Relaxed structures: I4/mmm Pt2Si(112) on R32 Ni3S2(10-11)

3 cells of Pt2Si(112) on 4 of Ni3S2(10-11), with [11-1] along [1-10-1]; the film is strained by −1.3% and −3.8% in the plane and +2.4% along its normal. The learned potential PET-MAD placed the film on the substrate, for up to three pairs of terminations. DFT then relaxed up to 6 Å on each side of the interface, with the rest of the substrate held and the rest of the film rigid, and the same atoms of each slab alone.

The interface (36 Ni, 36 Pt, 24 S and 18 Si atoms), relaxed in r2SCAN+rVV10:
114
Lattice="4.0214 0 0 0.156 16.0847 0 0 0 35.84" pbc="T T F"
S 1.015 1.051 6.641
S 1.054 5.072 6.641
S 1.093 9.093 6.641
S 1.132 13.114 6.641
Ni 3.016 0.219 6.774
Ni 3.055 4.24 6.774
Ni 3.094 8.261 6.774
Ni 3.133 12.283 6.774
Ni 1.098 3.072 7.633
Ni 1.137 7.093 7.633
Ni 1.176 11.114 7.633
Ni 1.215 15.136 7.633
Ni 0.121 1.109 8.731
S 3.122 3.098 8.664
Ni 0.16 5.13 8.731
S 3.161 7.119 8.664
Ni 0.199 9.151 8.731
S 3.2 11.14 8.664
Ni 0.238 13.172 8.731
S 3.239 15.161 8.664
Ni 3.055 0.044 10.663
S 1.067 1.042 10.708
Ni 3.094 4.065 10.663
S 1.106 5.063 10.708
Ni 3.133 8.086 10.663
S 1.145 9.084 10.708
Ni 3.172 12.107 10.663
S 1.184 13.105 10.708
Ni 1.094 3.034 11.687
Ni 1.133 7.055 11.687
Ni 1.172 11.076 11.687
Ni 1.211 15.097 11.687
S 3.214 15.104 12.649
Ni 0.046 1.06 12.688
S 3.092 3.052 12.658
Ni 0.079 5.074 12.714
S 3.13 7.079 12.684
Ni 0.116 9.088 12.737
S 3.171 11.09 12.68
Ni 0.158 13.104 12.721
Ni 3.002 0.045 14.619
S 1.003 1.004 14.686
Ni 3.019 4.023 14.657
S 1.014 5.004 14.732
Ni 3.046 8.043 14.721
Ni 3.112 12.084 14.706
S 1.107 13.053 14.74
S 1.044 9.034 14.778
Ni 1.047 2.963 15.738
Ni 1.163 15.062 15.686
Ni 1.045 6.958 15.806
Ni 1.124 11.053 15.834
S 3.054 2.878 16.545
S 3.152 15.15 16.53
S 3.049 6.939 16.659
S 3.152 11.139 16.693
Ni 4.02 0.967 16.885
Ni 3.89 4.907 16.872
Ni 3.993 9.016 16.871
Ni 4.011 13.175 16.91
Pt 1.914 2.493 18.608
Pt 2.037 7.846 18.599
Pt 2.142 15.896 18.613
Pt 1.998 5.19 18.717
Pt 2.003 10.569 18.674
Pt 2.173 13.182 18.802
Si 3.989 3.921 19.027
Si 0.171 14.461 18.984
Si 4.026 9.189 19.112
Si 2.383 1.158 20.692
Si 2.504 6.527 20.722
Si 2.529 11.831 20.797
Pt 0.372 2.49 20.912
Pt 0.517 15.892 20.89
Pt 0.455 5.183 21.002
Pt 0.512 7.84 20.973
Pt 0.516 10.524 20.999
Pt 0.501 13.193 20.996
Pt 2.532 2.464 22.949
Pt 2.651 15.906 22.931
Si 0.538 3.801 22.992
Pt 2.562 5.17 22.982
Pt 2.622 7.823 22.973
Si 0.621 9.176 23.013
Pt 2.633 10.536 22.992
Pt 2.634 13.202 22.988
Si 0.632 14.574 22.983
Pt 0.617 2.488 25.039
Pt 0.652 5.155 25.041
Pt 0.669 7.849 25.039
Pt 0.705 10.516 25.041
Pt 0.721 13.211 25.039
Pt 0.756 15.878 25.041
Si 2.618 1.141 25.051
Si 2.67 6.502 25.051
Si 2.722 11.864 25.051
Pt 2.723 2.477 27.089
Si 0.717 3.822 27.141
Pt 2.741 5.164 27.091
Pt 2.775 7.839 27.089
Si 0.769 9.184 27.141
Pt 2.793 10.526 27.091
Pt 2.827 13.2 27.089
Si 0.821 14.545 27.141
Pt 2.845 15.887 27.091
Pt 0.748 2.476 29.117
Pt 0.784 5.163 29.12
Pt 0.8 7.837 29.117
Pt 0.836 10.525 29.12
Pt 0.852 13.199 29.117
Pt 0.888 15.886 29.12
Si 2.75 1.141 29.21
Si 2.802 6.502 29.21
Si 2.854 11.864 29.21

The strained slab of I4/mmm Pt2Si(112) alone (36 Pt and 18 Si atoms), relaxed in r2SCAN+rVV10:
54
Lattice="4.0214 0 0 0.156 16.0847 0 0 0 24" pbc="T T F"
Si 0.463 3.833 6.801
Si 0.515 9.195 6.801
Si 0.567 14.556 6.801
Pt 2.468 2.507 6.916
Pt 2.483 5.159 6.915
Pt 2.52 7.869 6.916
Pt 2.535 10.521 6.915
Pt 2.572 13.23 6.915
Pt 2.587 15.882 6.915
Si 2.482 1.15 8.892
Pt 0.482 2.493 8.92
Pt 0.511 5.17 8.921
Si 2.534 6.512 8.892
Pt 0.534 7.855 8.92
Pt 0.563 10.531 8.921
Si 2.586 11.874 8.891
Pt 0.586 13.216 8.92
Pt 0.615 15.893 8.921
Pt 2.568 2.479 10.973
Si 0.566 3.829 10.951
Pt 2.586 5.178 10.973
Pt 2.62 7.841 10.973
Si 0.618 9.191 10.951
Pt 2.638 10.539 10.973
Pt 2.672 13.203 10.973
Si 0.67 14.552 10.951
Pt 2.69 15.901 10.973
Si 2.633 1.146 13.041
Pt 0.632 2.493 13.029
Pt 0.667 5.16 13.032
Si 2.685 6.507 13.041
Pt 0.684 7.854 13.029
Pt 0.719 10.521 13.032
Si 2.737 11.869 13.041
Pt 0.736 13.216 13.029
Pt 0.771 15.883 13.032
Pt 2.737 2.482 15.08
Si 0.732 3.827 15.131
Pt 2.756 5.169 15.081
Pt 2.789 7.844 15.08
Si 0.784 9.189 15.131
Pt 2.808 10.531 15.081
Pt 2.841 13.205 15.08
Si 0.836 14.55 15.131
Pt 2.86 15.893 15.081
Pt 0.763 2.481 17.107
Pt 0.799 5.169 17.11
Pt 0.815 7.843 17.107
Pt 0.851 10.53 17.11
Pt 0.867 13.204 17.107
Pt 0.903 15.892 17.11
Si 2.765 1.146 17.2
Si 2.817 6.507 17.2
Si 2.869 11.869 17.2
